Relaxed point defects in Al2Zn3AgLiMgO8 (P1)

Each is one defect in a periodic cell, named by the atoms that it adds and removes. Nearby atoms may have rearranged, and its site needn't be the most stable one. Unless it was free, the lattice is the bulk crystal's, which may come from another functional.

One O vacancy (Ag4Al8Li4Mg4O31Zn12, charge +2), relaxed in r2SCAN:
63
Lattice="-6.5498 5.4248 -5.1928 -6.582 -5.4248 5.1991 6.5498 5.485 5.1987" pbc="T T T"
O -5.699 4.408 -3.334
Zn -7.372 3.603 -2.58
Mg -4.072 3.565 -2.511
O -2.411 6.908 -0.884
O -9.033 1.183 -0.799
O -2.439 1.159 -0.794
O -5.72 0.684 -0.598
O -7.098 3.578 -0.628
O -4.358 3.575 -0.594
Zn -7.303 1.683 -0.059
Zn -4.14 1.701 0.026
Zn -0.804 1.796 0.044
Zn -10.667 1.851 0.025
Al -5.724 4.498 -0.01
Zn -4.163 7.209 0.044
Ag -2.447 4.596 0.089
Zn -0.821 6.87 0.136
O -5.757 -1.001 1.797
O 0.827 4.416 1.785
O -5.763 4.463 1.772
O -7.519 1.732 1.94
O -3.958 1.722 1.984
O -10.515 1.768 1.985
O -0.962 1.754 2.004
O -3.947 7.203 2.004
O -0.994 7.18 2.025
O -2.437 -0.772 2.187
Zn -7.431 3.632 2.184
O -9.055 -0.739 2.357
O -2.533 4.662 2.389
Mg -4.119 -1.803 2.542
Zn -7.364 -1.813 2.578
Li -5.749 0.843 2.571
Li 0.795 0.92 2.634
Al -9.021 1.02 2.592
Al -2.46 0.976 2.578
Mg -4.19 3.581 2.579
Zn -0.814 3.649 2.621
Li 0.844 6.278 2.6
Mg 2.406 3.616 2.668
Al -2.502 6.414 2.658
O -2.498 1.266 4.331
O -7.139 -1.821 4.545
O -4.387 -1.794 4.493
O -4.754 3.495 4.474
O -5.76 -4.66 4.645
O 0.818 0.745 4.623
O -0.597 3.638 4.586
O 2.176 3.632 4.607
O -5.78 0.72 4.655
Ag 4.343 4.361 5.098
Al -5.755 -0.97 5.21
Zn -4.17 1.732 5.237
Zn -0.799 1.776 5.201
Al 0.793 4.513 5.227
Ag -2.473 -0.878 5.271
Ag -2.629 4.453 5.26
Al -5.501 4.727 5.384
O -3.936 1.771 7.201
O -0.996 1.762 7.184
O -2.474 -0.776 7.669
Li 0.782 0.918 7.763
Al -2.459 1.008 7.852

One O vacancy (Ag4Al8Li4Mg4O31Zn12, charge +1, atomic moments summing to 0.6 μB), relaxed in r2SCAN:
63
Lattice="-6.5498 5.4248 -5.1928 -6.582 -5.4248 5.1991 6.5498 5.485 5.1987" pbc="T T T"
O -5.719 4.422 -3.354
Zn -7.386 3.618 -2.594
Mg -4.1 3.597 -2.554
O -2.432 6.776 -0.861
O -2.442 1.082 -0.789
O -9.033 1.208 -0.796
O -5.732 0.696 -0.576
O -7.107 3.584 -0.646
O -4.38 3.567 -0.621
Zn -7.319 1.721 -0.015
Zn -4.126 1.705 0.012
Zn -10.708 1.792 0.03
Zn -0.806 1.781 0.024
Al -5.743 4.481 0.008
Zn -4.153 7.221 0.041
Ag -2.48 4.595 0.102
Zn -0.784 7.152 0.067
O -5.748 -1.006 1.799
O -5.77 4.445 1.792
O 0.826 4.426 1.791
O -3.962 1.742 1.98
O -10.515 1.778 2.003
O -7.528 1.757 1.983
O -0.97 1.752 1.992
O -3.94 7.2 2.008
O -0.987 7.181 2.019
O -2.466 -0.762 2.186
O -9.056 -0.747 2.324
O -2.514 4.662 2.414
Zn -7.402 3.642 2.465
Zn -7.372 -1.8 2.579
Mg -4.114 -1.809 2.557
Li -5.753 0.849 2.575
Li 0.799 0.893 2.611
Al -9.028 1.001 2.593
Al -2.469 0.976 2.568
Mg -4.176 3.597 2.603
Zn -0.805 3.639 2.615
Li 0.813 6.297 2.598
Mg 2.417 3.635 2.662
Al -2.484 6.419 2.661
O -2.493 1.291 4.319
O -4.434 -1.82 4.502
O -4.694 3.528 4.507
O -5.775 -4.689 4.64
O -7.16 -1.824 4.551
O 0.822 0.739 4.647
O -0.503 3.605 4.568
O 2.289 3.68 4.633
O -5.797 0.745 4.663
Ag 4.631 4.246 5.012
Al -5.785 -0.949 5.213
Ag -2.503 -0.9 5.243
Zn -4.167 1.74 5.237
Zn -0.8 1.766 5.211
Ag -2.582 4.412 5.212
Al 0.852 4.52 5.228
Al -5.79 4.608 5.304
O -3.946 1.785 7.208
O -1.004 1.771 7.196
O -2.498 -0.752 7.552
Li 0.784 0.909 7.775
Al -2.475 1.007 7.845

One Mg vacancy (Ag4Al8Li4Mg3O32Zn12, charge -2), relaxed in r2SCAN:
63
Lattice="-6.5498 5.4248 -5.1928 -6.582 -5.4248 5.1991 6.5498 5.485 5.1987" pbc="T T T"
O -5.775 4.36 -3.41
Zn -7.418 3.613 -2.573
Mg -4.141 3.613 -2.606
O -2.458 1.357 -0.889
O -2.469 6.705 -0.87
O -9.023 1.217 -0.825
O -4.451 3.567 -0.682
O -5.728 0.705 -0.567
O -7.179 3.611 -0.605
Zn -4.141 1.747 0.018
Zn -0.756 1.729 0.013
Zn -10.739 1.798 0.008
Zn -7.346 1.751 0.003
Al -5.783 4.467 0.018
Zn -0.781 7.143 0.027
Zn -4.148 7.151 0.011
Ag -2.521 4.529 0.101
O 0.721 4.565 1.677
O -5.681 4.395 1.783
O -5.909 -0.842 1.871
O -10.609 1.497 1.887
O -7.586 1.739 1.968
O -0.976 1.719 1.979
O -3.931 1.758 1.986
O -3.979 7.071 2.032
O -1.017 7.204 1.989
Mg -4.184 -1.839 2.3
O -2.5 -0.764 2.319
O -9.076 -0.777 2.385
O -2.438 4.647 2.395
Li 0.836 0.884 2.547
Zn -0.678 3.632 2.541
Zn -7.406 -1.771 2.649
Li -5.816 0.908 2.601
Al -9.103 0.999 2.582
Al -2.459 0.962 2.62
Zn -7.348 3.614 2.582
Mg -4.089 3.62 2.646
Li 0.898 6.211 2.568
Al -2.47 6.401 2.643
O -4.502 -1.876 4.318
O -2.457 1.281 4.35
O -7.036 3.527 4.532
O -0.421 3.591 4.503
O -5.792 -4.763 4.599
O -7.168 -1.845 4.583
O -5.751 0.746 4.571
O 0.8 0.709 4.626
O -4.359 3.624 4.585
Ag 4.211 4.616 5.059
Al -5.764 -0.944 5.152
Zn -4.156 1.74 5.202
Zn -0.777 1.78 5.19
Al -5.748 4.492 5.221
O 2.267 3.632 5.326
Ag -2.359 4.51 5.292
Al 0.809 4.55 5.304
Ag -2.795 -1.064 5.453
O -3.926 1.817 7.159
O -0.938 1.862 7.158
O -2.237 -0.605 7.489
Li 0.798 0.862 7.775
Al -2.425 1.08 7.775

One Mg vacancy (Ag4Al8Li4Mg3O32Zn12, charge -1, atomic moments summing to 0.9 μB), relaxed in r2SCAN:
63
Lattice="-6.5498 5.4248 -5.1928 -6.582 -5.4248 5.1991 6.5498 5.485 5.1987" pbc="T T T"
O -5.759 4.379 -3.393
Zn -7.408 3.633 -2.566
Mg -4.14 3.601 -2.595
O -2.458 6.737 -0.863
O -9.026 1.223 -0.834
O -2.453 1.327 -0.833
O -4.485 3.557 -0.676
O -5.747 0.719 -0.566
O -7.256 3.669 -0.575
Zn -0.745 1.742 0.036
Zn -10.734 1.799 -0.009
Zn -7.355 1.769 -0.008
Zn -4.154 1.75 0.034
Al -5.803 4.483 0.014
Zn -4.153 7.139 0.009
Zn -0.767 7.154 0.045
Ag -2.501 4.515 0.064
O 0.748 4.565 1.658
O -5.683 4.41 1.783
O -5.906 -0.867 1.863
O -10.581 1.548 1.88
O -7.574 1.745 1.967
O -0.971 1.729 1.998
O -3.932 1.754 2
O -3.972 7.102 2.019
O -1.005 7.223 2
O -2.473 -0.772 2.106
Mg -4.178 -1.826 2.298
O -9.08 -0.773 2.402
O -2.432 4.662 2.363
Li 0.858 0.91 2.546
Zn -0.669 3.649 2.528
Zn -7.418 -1.796 2.617
Li -5.809 0.894 2.592
Al -2.456 0.94 2.589
Al -9.094 1.009 2.588
Zn -7.262 3.575 2.602
Mg -4.076 3.628 2.631
Li 0.889 6.223 2.557
Al -2.465 6.413 2.631
O -4.411 -1.805 4.341
O -2.469 1.117 4.353
O -7.125 -1.862 4.547
O -0.465 3.586 4.502
O -5.776 -4.745 4.607
O 0.8 0.723 4.625
O -5.754 0.771 4.566
O -7.046 3.581 4.574
O -4.361 3.615 4.575
Ag 4.119 4.45 4.898
Al -5.758 -0.922 5.127
Zn -4.137 1.74 5.192
Zn -0.807 1.763 5.162
Al -5.717 4.517 5.242
O 2.224 3.644 5.265
Ag -2.382 4.536 5.303
Al 0.756 4.565 5.293
Ag -2.835 -1.096 5.668
O -0.961 1.817 7.146
O -3.914 1.793 7.165
O -2.258 -0.664 7.684
Li 0.808 0.872 7.773
Al -2.428 1.083 7.83

One Zn vacancy (Ag4Al8Li4Mg4O32Zn11, charge -2), relaxed in r2SCAN:
63
Lattice="-6.5498 5.4248 -5.1928 -6.582 -5.4248 5.1991 6.5498 5.485 5.1987" pbc="T T T"
O -5.599 4.541 -3.343
Zn -7.316 3.599 -2.826
Mg -4.104 3.636 -2.531
O -2.466 1.376 -0.885
O -2.456 6.692 -0.867
O -9.011 1.245 -0.844
O -7.034 3.56 -0.805
O -5.714 0.662 -0.591
O -4.368 3.578 -0.624
Zn -10.694 1.748 0.008
Zn -4.166 1.736 0.027
Zn -0.776 1.746 0.002
Zn -7.311 1.785 0.029
Al -5.744 4.49 -0.007
Zn -4.145 7.143 0.031
Zn -0.765 7.182 -0.026
O -0.661 9.074 -0.048
Ag -2.425 4.519 0.096
O -5.612 4.572 1.704
O -5.688 -1.068 1.785
O 0.782 4.389 1.779
O -7.461 1.472 1.902
O -10.474 1.738 1.972
O -3.94 1.742 1.99
O -0.984 1.744 1.981
O -0.931 7.092 2.005
O -3.879 7.233 1.979
O -2.458 -0.762 2.317
O -9.041 -0.796 2.39
O -2.51 4.658 2.396
Zn -7.352 -1.799 2.573
Mg -4.068 -1.828 2.636
Li -5.783 0.857 2.562
Li 0.839 0.885 2.584
Al -8.971 0.978 2.587
Al -2.465 0.967 2.624
Mg -4.22 3.631 2.582
Zn -0.833 3.636 2.622
Mg 2.407 3.592 2.595
Li 0.82 6.294 2.57
Al -2.442 6.415 2.626
O -2.494 1.27 4.355
O -7.075 -1.848 4.529
O 2.058 3.523 4.511
O -4.52 3.6 4.512
O -5.764 -4.711 4.637
O -4.346 -1.821 4.575
O -5.748 0.709 4.628
O 0.798 0.742 4.564
O -0.618 3.62 4.59
Ag 3.934 4.627 5.088
Al -5.727 -0.957 5.21
Zn -0.797 1.735 5.195
Zn -4.174 1.785 5.2
Al 0.779 4.488 5.215
Al -5.785 4.542 5.284
Ag -2.589 4.546 5.29
Ag -2.177 -1.058 5.512
O -1.027 1.799 7.159
O -4.018 1.884 7.161
O -2.777 -0.593 7.518
Li 0.678 0.776 7.776
Al -2.546 1.084 7.781

One Zn vacancy (Ag4Al8Li4Mg4O32Zn11, charge -1, atomic moments summing to 0.9 μB), loosely relaxed in r2SCAN:
63
Lattice="-6.5498 5.4248 -5.1928 -6.582 -5.4248 5.1991 6.5498 5.485 5.1987" pbc="T T T"
O -5.627 4.508 -3.352
Zn -7.324 3.612 -2.779
Mg -4.109 3.608 -2.56
O -9.009 1.27 -0.857
O -2.468 6.728 -0.857
O -2.468 1.32 -0.819
O -7.105 3.62 -0.764
O -4.406 3.561 -0.657
O -5.732 0.683 -0.581
O -0.587 9.091 -0.207
Zn -4.175 1.745 0.049
Zn -10.683 1.782 0.003
Zn -7.317 1.793 0.03
Zn -0.766 1.75 0.017
Al -5.742 4.506 -0.014
Zn -4.164 7.146 0.047
Zn -0.757 7.183 -0.033
Ag -2.442 4.505 0.066
O -5.622 4.576 1.699
O -5.715 -1.053 1.804
O 0.769 4.411 1.779
O -7.493 1.506 1.904
O -10.499 1.743 1.977
O -3.943 1.749 2.01
O -0.981 1.741 1.994
O -0.945 7.142 1.985
O -3.903 7.25 1.987
O -2.469 -0.776 2.097
O -9.054 -0.793 2.405
O -2.507 4.682 2.373
Zn -7.367 -1.81 2.58
Mg -4.078 -1.805 2.631
Li -5.807 0.882 2.562
Al -2.466 0.938 2.582
Li 0.83 0.864 2.577
Al -8.992 0.986 2.596
Mg -4.216 3.645 2.583
Zn -0.853 3.638 2.609
Mg 2.326 3.568 2.611
Li 0.798 6.302 2.569
Al -2.45 6.439 2.613
O -2.479 1.113 4.346
O -7.048 -1.854 4.529
O -4.46 3.599 4.531
O -5.738 -4.689 4.644
O -4.282 -1.754 4.602
O -5.747 0.732 4.631
O 0.799 0.758 4.561
O -0.607 3.605 4.581
O 2.069 3.584 4.555
Ag 4.043 4.386 4.895
Al -5.717 -0.935 5.208
Zn -0.817 1.729 5.188
Zn -4.135 1.763 5.18
Al 0.747 4.517 5.24
Al -5.727 4.563 5.272
Ag -2.548 4.597 5.3
Ag -2.17 -1.069 5.689
O -3.992 1.833 7.159
O -1.044 1.771 7.167
O -2.75 -0.663 7.705
Li 0.706 0.799 7.765
Al -2.541 1.073 7.845

One Al vacancy (Ag4Al7Li4Mg4O32Zn12, charge -3), loosely relaxed in r2SCAN:
63
Lattice="-6.5498 5.4248 -5.1928 -6.582 -5.4248 5.1991 6.5498 5.485 5.1987" pbc="T T T"
O -5.717 4.353 -3.425
Zn -7.359 3.578 -2.654
Mg -4.175 3.489 -2.538
O -9.019 1.301 -0.936
O -2.458 1.239 -0.814
O -2.478 7.056 -0.818
O -7.101 3.623 -0.708
O -5.739 0.682 -0.617
O -4.417 3.544 -0.589
Ag -2.46 4.897 -0.418
Zn -0.763 7.178 -0.079
Zn -10.72 1.767 0.049
Zn -7.338 1.774 0.041
Al -5.759 4.483 0.041
Zn -4.177 7.163 -0.036
Zn -4.17 1.702 0.056
Zn -0.746 1.703 0.05
Ag -9.028 -0.362 0.501
O -5.734 -1.054 1.787
O -5.692 4.502 1.799
O 0.833 4.477 1.826
O 2.142 1.839 1.873
O -7.05 1.868 1.883
O -3.908 1.736 2.016
O -1.003 1.722 2.016
O -3.965 7.193 1.98
O -0.948 7.178 1.962
O -2.466 4.679 2.235
O -2.481 -0.785 2.339
O -9.029 -1.292 2.381
Al -2.459 6.413 2.531
Mg -4.118 -1.853 2.57
Li -5.732 0.834 2.605
Li 0.793 0.839 2.577
Al -2.461 0.952 2.649
Zn -7.365 3.553 2.625
Mg -4.1 3.637 2.589
Zn -0.809 3.651 2.589
Li 0.808 6.265 2.572
Zn -7.293 -1.911 2.66
Mg 2.447 3.507 2.671
O -2.479 1.196 4.391
O -4.416 -1.803 4.481
O -4.313 3.637 4.545
O -5.768 -4.744 4.564
O -7.102 -1.872 4.648
O 0.748 0.726 4.638
O -7.04 3.641 4.573
O -0.669 3.648 4.573
O 2.058 3.625 4.581
O -5.711 0.722 4.665
Zn -4.138 1.816 5.234
Zn -0.822 1.814 5.229
Ag 4.081 4.43 5.22
Al -5.678 4.521 5.199
Al 0.713 4.521 5.212
Al -5.74 -0.949 5.258
Ag -2.481 -1.026 5.361
O -0.954 1.642 7.198
O -4 1.67 7.208
O -2.507 -0.775 7.624
Li 0.797 0.845 7.766
Al -2.48 0.984 7.848

One Al vacancy (Ag4Al7Li4Mg4O32Zn12, charge -2, atomic moments summing to 0.9 μB), relaxed in r2SCAN:
63
Lattice="-6.5498 5.4248 -5.1928 -6.582 -5.4248 5.1991 6.5498 5.485 5.1987" pbc="T T T"
O -5.716 4.364 -3.437
O -4.314 7.21 -3.332
Zn -7.364 3.611 -2.657
Mg -4.196 3.499 -2.531
O -9.017 1.209 -0.921
O -2.457 1.225 -0.804
O -7.116 3.625 -0.712
O -5.726 0.683 -0.625
O -4.431 3.542 -0.586
O -2.475 6.905 -0.648
Ag -2.458 4.794 -0.43
Zn -10.723 1.768 0.014
Zn -7.33 1.775 0.002
Al -5.777 4.48 0.043
Zn -4.222 7.176 0.011
Zn -0.718 7.189 -0.032
Zn -4.168 1.699 0.061
Zn -0.75 1.697 0.057
Ag -9.029 -0.39 0.61
O -5.741 -1.054 1.77
O -5.707 4.491 1.803
O 0.832 4.469 1.821
O -7.143 1.812 1.867
O -0.995 1.745 2.02
O -3.917 1.759 2.018
O -3.97 7.211 2.007
O -0.941 7.2 1.989
O -2.463 4.705 2.103
O -2.483 -0.764 2.291
Al -2.456 6.425 2.525
Mg -4.116 -1.827 2.567
O -9.024 -1.161 2.569
Li -5.753 0.845 2.582
Li 0.814 0.848 2.558
Al -2.461 0.968 2.633
Zn -7.369 3.526 2.584
Mg 2.436 3.496 2.629
Mg -4.091 3.66 2.587
Zn -0.821 3.67 2.586
Li 0.825 6.273 2.572
Zn -7.268 -1.924 2.658
O -2.477 1.202 4.377
O -4.401 -1.801 4.479
O -7.015 3.608 4.538
O 2.035 3.59 4.544
O -5.779 -4.74 4.559
O -7.086 -1.88 4.643
O 0.745 0.727 4.646
O -4.257 3.69 4.57
O -0.724 3.697 4.591
O -5.705 0.726 4.668
Zn -4.128 1.827 5.214
Zn -0.826 1.823 5.206
Ag 4.082 4.361 5.173
Al -5.679 4.526 5.188
Al 0.713 4.524 5.194
Al -5.726 -0.95 5.253
Ag -2.479 -0.995 5.362
O -3.971 1.713 7.196
O -0.98 1.684 7.188
O -2.509 -0.781 7.63
Li 0.781 0.85 7.77
Al -2.482 0.977 7.853

One interstitial O atom (Ag4Al8Li4Mg4O33Zn12, charge -2), loosely relaxed in r2SCAN:
65
Lattice="-6.5498 5.4248 -5.1928 -6.582 -5.4248 5.1991 6.5498 5.485 5.1987" pbc="T T T"
O -5.977 4.333 -3.351
O -3.968 7.338 -3.066
Mg -4.105 3.802 -2.741
Zn -7.496 3.54 -2.566
O -2.499 1.282 -0.862
O -9.035 1.389 -0.947
O -4.474 3.587 -0.755
O -2.441 6.948 -0.838
O -7.192 3.607 -0.611
O -5.795 0.717 -0.55
Zn -4.186 1.791 -0.059
Zn -0.78 1.645 -0.002
Zn -7.415 1.748 0.018
Al -5.791 4.481 -0.048
Ag -2.521 4.649 0.036
Zn -4.163 7.231 -0.018
Zn -0.708 7.266 -0.014
Zn -10.704 1.569 0.117
O -10.493 -0.337 0.865
O -5.756 4.442 1.721
O -5.764 -1.03 1.828
O 0.839 4.491 1.843
O -3.946 1.723 1.907
O -0.994 7.139 1.947
O -1.006 1.711 1.983
O -7.575 1.765 1.984
O -3.993 7.17 1.953
O -2.49 4.668 2.31
O -2.608 -0.791 2.402
Li 0.808 0.812 2.498
Mg -4.153 3.596 2.498
Zn -0.801 3.615 2.518
Li -5.794 0.854 2.607
Al -9.085 1.029 2.649
Al -2.501 0.957 2.6
Al -2.495 6.427 2.576
Li 0.774 6.377 2.575
Mg -4.189 -1.908 2.673
Zn -7.37 -1.806 2.699
Zn -7.33 3.66 2.666
Mg 2.459 3.733 2.707
O -8.931 -0.718 2.845
O -2.46 1.254 4.336
O -4.554 3.388 4.319
O -0.472 3.572 4.492
O -4.462 -1.944 4.6
O -5.773 0.655 4.636
O 0.801 0.742 4.605
O -7.046 3.688 4.593
O 2.177 3.706 4.634
O -7.132 -1.909 4.684
Zn -4.171 1.745 5.191
Zn -0.79 1.739 5.201
Ag -2.264 4.376 5.207
Al -5.77 -0.995 5.267
Ag -2.596 -0.926 5.316
Al -5.539 4.543 5.278
Al 0.793 4.547 5.258
Ag 4.2 4.552 5.308
O -0.981 1.803 7.172
O -3.95 1.857 7.157
O -2.467 -0.669 7.578
Li 0.767 0.85 7.764
Al -2.486 1.084 7.805
O 0.714 0.745 9.719

One interstitial O atom (Ag4Al8Li4Mg4O33Zn12, charge -1, atomic moments summing to 0.9 μB), loosely relaxed in r2SCAN:
65
Lattice="-6.5498 5.4248 -5.1928 -6.582 -5.4248 5.1991 6.5498 5.485 5.1987" pbc="T T T"
O -5.987 4.348 -3.36
O -3.937 7.322 -3.079
Mg -4.133 3.779 -2.721
Zn -7.508 3.557 -2.57
O -9.015 1.228 -0.881
O -2.501 1.275 -0.85
O -4.472 3.598 -0.752
O -2.439 6.855 -0.82
O -5.785 0.717 -0.553
O -7.198 3.61 -0.616
Zn -0.793 1.666 0.014
Zn -7.385 1.765 0.018
Zn -4.186 1.79 -0.047
Al -5.796 4.489 -0.044
Ag -2.517 4.597 -0.015
Zn -4.158 7.219 0.004
Zn -0.718 7.231 0.011
Zn -10.732 1.62 0.104
O -10.571 -0.305 0.88
O -5.751 4.446 1.725
O -5.761 -1.021 1.818
O 0.846 4.484 1.84
O -3.962 1.737 1.925
O -1.006 1.731 1.993
O -7.558 1.77 1.982
O -3.972 7.176 1.98
O -0.997 7.152 1.973
O -2.485 4.66 2.298
O -2.602 -0.773 2.371
Mg -4.147 3.609 2.497
Zn -0.797 3.632 2.538
Mg -4.183 -1.883 2.644
Li 0.769 0.842 2.552
Li -5.785 0.854 2.59
Al -9.052 1.029 2.648
Al -2.504 0.973 2.599
Zn -7.342 3.666 2.628
Al -2.485 6.408 2.592
Li 0.78 6.373 2.586
Zn -7.319 -1.84 2.706
O -8.898 -0.744 2.672
Mg 2.457 3.72 2.703
O -2.463 1.273 4.336
O -4.434 3.462 4.383
O -0.552 3.626 4.539
O -4.444 -1.938 4.58
O -5.758 0.665 4.636
O 0.796 0.75 4.604
O -6.994 3.622 4.552
O 2.163 3.677 4.628
O -7.124 -1.892 4.676
Zn -4.176 1.723 5.197
Zn -0.788 1.753 5.199
Ag -2.396 4.407 5.224
Al -5.754 -0.99 5.265
Ag -2.59 -0.895 5.318
Al 0.792 4.545 5.25
Ag 4.234 4.517 5.272
Al -5.589 4.554 5.269
O -0.988 1.8 7.167
O -3.95 1.865 7.157
O -2.473 -0.673 7.584
Li 0.765 0.856 7.763
Al -2.488 1.083 7.813
O 0.692 0.753 9.719

One interstitial Li atom (Ag4Al8Li5Mg4O32Zn12, charge +1), relaxed in r2SCAN:
65
Lattice="-6.5498 5.4248 -5.1928 -6.582 -5.4248 5.1991 6.5498 5.485 5.1987" pbc="T T T"
O -5.746 4.369 -3.425
Zn -7.333 3.575 -2.564
Mg -4.105 3.561 -2.632
Li -2.444 8.678 -1.106
O -9.025 1.233 -0.852
O -2.456 1.335 -0.898
O -2.45 6.8 -0.897
O -4.387 3.594 -0.698
O -5.704 0.678 -0.571
O -7.098 3.549 -0.611
Zn -10.723 1.68 0.003
Zn -7.324 1.681 -0.012
Zn -4.165 1.791 0.013
Zn -0.75 1.785 -0.002
Al -5.733 4.475 -0.017
Zn -4.192 7.144 0.036
Zn -0.712 7.144 0.028
Ag -2.46 4.558 0.051
O 0.756 4.471 1.748
O -5.694 -1.067 1.766
O -5.689 4.452 1.758
O -10.52 1.734 1.975
O -7.531 1.727 1.966
O -0.975 1.737 1.982
O -3.935 1.751 1.989
O -3.94 7.198 1.982
O -0.974 7.185 1.977
O -9.039 -0.787 2.332
O -2.484 4.681 2.345
Zn -7.361 -1.85 2.533
O -2.477 -0.785 2.476
Li -5.741 0.825 2.541
Li 0.797 0.82 2.549
Zn -7.265 3.626 2.491
Mg 2.322 3.62 2.486
Al -9.029 0.958 2.57
Mg -4.116 3.62 2.616
Zn -0.824 3.633 2.593
Li 0.801 6.302 2.579
Al -2.461 6.429 2.611
Mg -4.129 -1.866 2.67
Al -2.46 1.002 2.66
O -2.472 1.308 4.382
O -7.129 -1.831 4.492
O -7.245 3.623 4.548
O -4.483 3.592 4.532
O -0.468 3.587 4.53
O 2.287 3.616 4.512
O -5.789 -4.748 4.62
O -4.413 -1.869 4.606
O -5.75 0.719 4.576
O 0.807 0.716 4.589
Al -5.787 -0.942 5.176
Zn -4.179 1.765 5.208
Zn -0.768 1.762 5.201
Al -5.835 4.487 5.2
Ag -2.468 4.47 5.221
Al 0.889 4.484 5.191
Ag -2.464 -0.895 5.306
Ag 4.064 5.029 5.535
O -3.965 1.726 7.164
O -0.986 1.714 7.161
O -2.503 -0.825 7.663
Li 0.792 0.876 7.771
Al -2.48 0.97 7.792

One interstitial Ag atom (Ag5Al8Li4Mg4O32Zn12, charge +1), relaxed in r2SCAN:
65
Lattice="-6.5498 5.4248 -5.1928 -6.582 -5.4248 5.1991 6.5498 5.485 5.1987" pbc="T T T"
O -5.706 4.461 -3.474
Mg -4.081 3.643 -2.689
Zn -7.315 3.709 -2.602
O -2.403 1.355 -0.951
O -2.378 6.682 -0.903
O -9.031 1.273 -0.844
O -4.449 3.584 -0.79
O -7.13 3.63 -0.656
O -5.731 0.685 -0.598
Zn -7.317 1.77 -0.066
Zn -4.134 1.752 -0.138
Zn -0.741 1.818 -0.056
Zn -10.721 1.788 -0.04
Al -5.742 4.499 -0.038
Zn -4.102 7.173 -0.012
Zn -0.855 7.452 0.115
Ag -2.639 4.375 0.174
O -5.731 -1.161 1.713
O -5.699 4.454 1.736
O -3.67 1.97 1.776
O 0.855 4.454 1.807
O -10.608 1.782 1.943
O -0.854 1.773 1.921
O -7.7 1.865 1.88
O -3.899 7.225 1.95
O -0.952 7.284 2.032
O -2.459 -0.698 2.308
O -8.959 -0.705 2.39
O -2.405 4.752 2.352
Zn -7.35 -1.949 2.471
Li 0.826 0.884 2.529
Al -9.134 1.065 2.524
Ag -5.585 1.071 2.477
Al -2.361 1.055 2.528
Zn -7.355 3.718 2.53
Li 0.819 6.346 2.515
Mg -4.083 -1.811 2.572
Mg 2.444 3.644 2.596
Mg -4.075 3.718 2.595
Zn -0.77 3.654 2.577
Al -2.432 6.493 2.621
Li -7.515 0.028 3.89
O -2.493 1.369 4.255
O -5.749 -4.655 4.544
O -4.409 -1.787 4.505
O -7.126 -1.71 4.489
O -0.555 3.608 4.518
O 2.183 3.583 4.513
O -7.137 3.731 4.49
O -4.422 3.656 4.511
O 0.845 0.741 4.572
O -5.898 0.774 4.793
Zn -0.765 1.751 5.109
Ag -2.486 -0.789 5.235
Zn -4.179 1.81 5.158
Al 0.821 4.479 5.151
Al -5.761 4.594 5.155
Ag 4.035 4.683 5.221
Al -5.723 -0.934 5.259
Ag -2.463 4.56 5.264
O -0.967 1.707 7.08
O -3.942 1.82 7.115
O -2.516 -0.718 7.525
Li 0.82 0.902 7.694
Al -2.476 1.028 7.733

One interstitial Mg atom (Ag4Al8Li4Mg5O32Zn12, charge +2), loosely relaxed in r2SCAN:
65
Lattice="-6.5498 5.4248 -5.1928 -6.582 -5.4248 5.1991 6.5498 5.485 5.1987" pbc="T T T"
O -5.787 4.377 -3.358
Mg -4.132 3.542 -2.605
Zn -7.39 3.586 -2.498
O -2.452 1.091 -0.925
O -9.013 1.341 -0.755
O -2.455 6.594 -0.823
O -4.506 3.528 -0.688
O -5.785 6.087 -0.552
O -7.303 3.516 -0.44
Zn -10.927 1.501 -0.063
Zn -7.096 1.492 -0.117
Zn -4.069 1.732 -0.04
Zn -0.842 1.737 -0.049
Al -5.826 4.416 0.056
Ag -2.463 4.355 0.085
Zn -4.135 7.061 0.088
Zn -0.789 7.07 0.083
Mg -8.988 2.877 0.662
O -5.692 -1.043 1.832
O -5.73 4.404 1.822
O 0.834 4.403 1.815
O -10.353 1.813 1.857
O -7.625 1.773 1.858
O -3.977 1.764 1.91
O -0.952 1.755 1.911
O -3.952 7.189 2.069
O -0.962 7.182 2.07
O -9.047 -0.832 2.362
O -2.476 4.7 2.402
O -2.481 -0.696 2.517
Al -2.47 1.088 2.536
Li 0.859 6.25 2.528
Zn -7.354 -1.874 2.569
Li -5.698 0.813 2.582
Li 0.662 0.776 2.627
Al -9.008 0.901 2.646
Zn -0.807 3.641 2.611
Mg -4.103 -1.847 2.711
Zn -7.262 3.612 2.709
Mg -4.109 3.615 2.652
Mg 2.378 3.593 2.699
Al -2.463 6.44 2.685
O -2.484 1.735 4.184
O -7.012 -1.891 4.511
O -5.732 0.67 4.642
O -7.198 3.496 4.62
O 2.22 3.477 4.611
O -4.488 3.662 4.575
O -0.491 3.661 4.561
O 0.983 6.056 4.556
O -4.219 -1.906 4.737
Ag -2.534 -0.203 5.078
Zn -4.239 1.848 5.205
Zn -0.738 1.842 5.183
Al -5.69 -1.002 5.251
Al -5.877 4.447 5.267
Al 0.909 4.43 5.26
Ag -2.48 4.505 5.264
Ag 4.073 4.509 5.415
O -0.995 1.714 7.139
O -3.955 1.721 7.154
O -2.486 -0.892 7.308
Li 0.759 0.839 7.733
Al -2.475 0.908 7.729
O 0.64 0.652 9.771
